Relaxed structures from a DFT study of the aqueous cleavage of the Si-C bond of SiF3-CH3 (a cluster model of a low-k organosilicate) by OH⁻; 4 further explicit waters

They can include metastable forms and fragments. Learned potentials proposed many of the starting structures.

The reactants' complex (1 C, 3 F, 12 H, 5 O and 1 Si atoms, charge -1, singlet), relaxed in B3LYP-D4 in a continuum of water:
22
pbc="F F F"
F 0.279 -2.158 2.444
Si 1.004 -1.222 1.364
F 0.809 0.261 1.936
F 0.09 -1.337 0.061
C 2.739 -1.691 1.11
O -0.594 1.752 -1.289
O -2.116 -0.122 -2.225
O -1.652 1.837 1.076
O 1.911 1.048 -1.028
O -3.236 -0.352 0.342
H 3.215 -1.022 0.379
H 3.284 -1.627 2.065
H 2.794 -2.727 0.741
H -0.675 2.578 -1.788
H -1.493 0.625 -1.903
H -1.531 -0.849 -2.484
H -1.222 1.854 0.147
H -0.94 1.547 1.666
H 0.942 1.324 -1.155
H 2.021 0.27 -1.592
H -2.725 0.403 0.716
H -2.904 -0.393 -0.584

The products' complex (1 C, 3 F, 12 H, 5 O and 1 Si atoms, charge -1, singlet), relaxed in B3LYP-D4 in a continuum of water:
22
pbc="F F F"
F 1.14 -2.17 2.038
Si -0.278 -1.213 1.883
F -0.764 -1.73 3.366
F -1.675 -0.273 1.752
C 1.898 -0.062 -1.397
O -0.763 -2.093 0.544
O -2.119 -0.942 -1.616
O -0.146 2.473 0.575
O -1.333 1.743 -1.781
O 0.643 0.185 1.808
H 0.892 -0.503 -1.399
H 2.328 -0.118 -2.408
H 1.832 0.989 -1.083
H -0.137 -2.781 0.277
H -1.64 -1.328 -0.852
H -1.82 -0.007 -1.658
H -0.782 2.906 1.165
H 0.127 1.649 1.051
H -0.896 2.013 -0.934
H -0.644 1.84 -2.455
H 1.6 0.036 1.817
H 2.537 -0.614 -0.694

An intermediate (1 C, 3 F, 12 H, 5 O and 1 Si atoms, charge -1, singlet), relaxed in B3LYP-D4 in a continuum of water:
22
pbc="F F F"
F 1.568 -0.705 -0.07
Si 1.25 0.718 -0.877
F 1.582 -0.118 -2.355
F 0.805 1.402 0.666
C 2.638 1.947 -1.083
O -0.336 0.994 -1.381
O -0.893 0.287 2.507
O -2.514 0.293 0.19
O -2.4 -2.441 0.079
O -0.103 -2.275 1.629
H 3.388 1.791 -0.288
H 2.258 2.974 -0.961
H 3.145 1.871 -2.055
H -0.502 0.677 -2.282
H -0.653 -0.656 2.361
H -0.251 0.764 1.941
H -2.109 0.34 1.086
H -1.776 0.579 -0.399
H -2.502 -1.455 0.03
H -2.245 -2.725 -0.835
H 0.541 -1.839 1.04
H -0.892 -2.424 1.055

An intermediate (1 C, 3 F, 12 H, 5 O and 1 Si atoms, charge -1, singlet), relaxed in B3LYP-D4 in a continuum of water:
22
pbc="F F F"
F 1.986 -1.862 0.651
Si 0.425 -1.229 0.883
F -0.221 -2.783 1.251
F 0.683 -1.034 2.573
C -0.196 -1.334 -0.913
O -0.312 2.408 -0.631
O 2.893 0.845 -1.204
O 0.958 0.465 0.691
O -2.682 1.157 -0.285
O -1.483 -0.516 1.438
H -1.276 -1.548 -0.963
H 0.316 -2.161 -1.432
H -0.011 -0.416 -1.492
H 0.046 2.41 -1.531
H 2.212 0.656 -0.509
H 3.36 0.006 -1.324
H 1.308 0.831 1.516
H 0.183 1.682 -0.155
H -2.945 0.685 -1.09
H -1.869 1.67 -0.537
H -1.434 -0.024 2.272
H -1.939 0.091 0.788
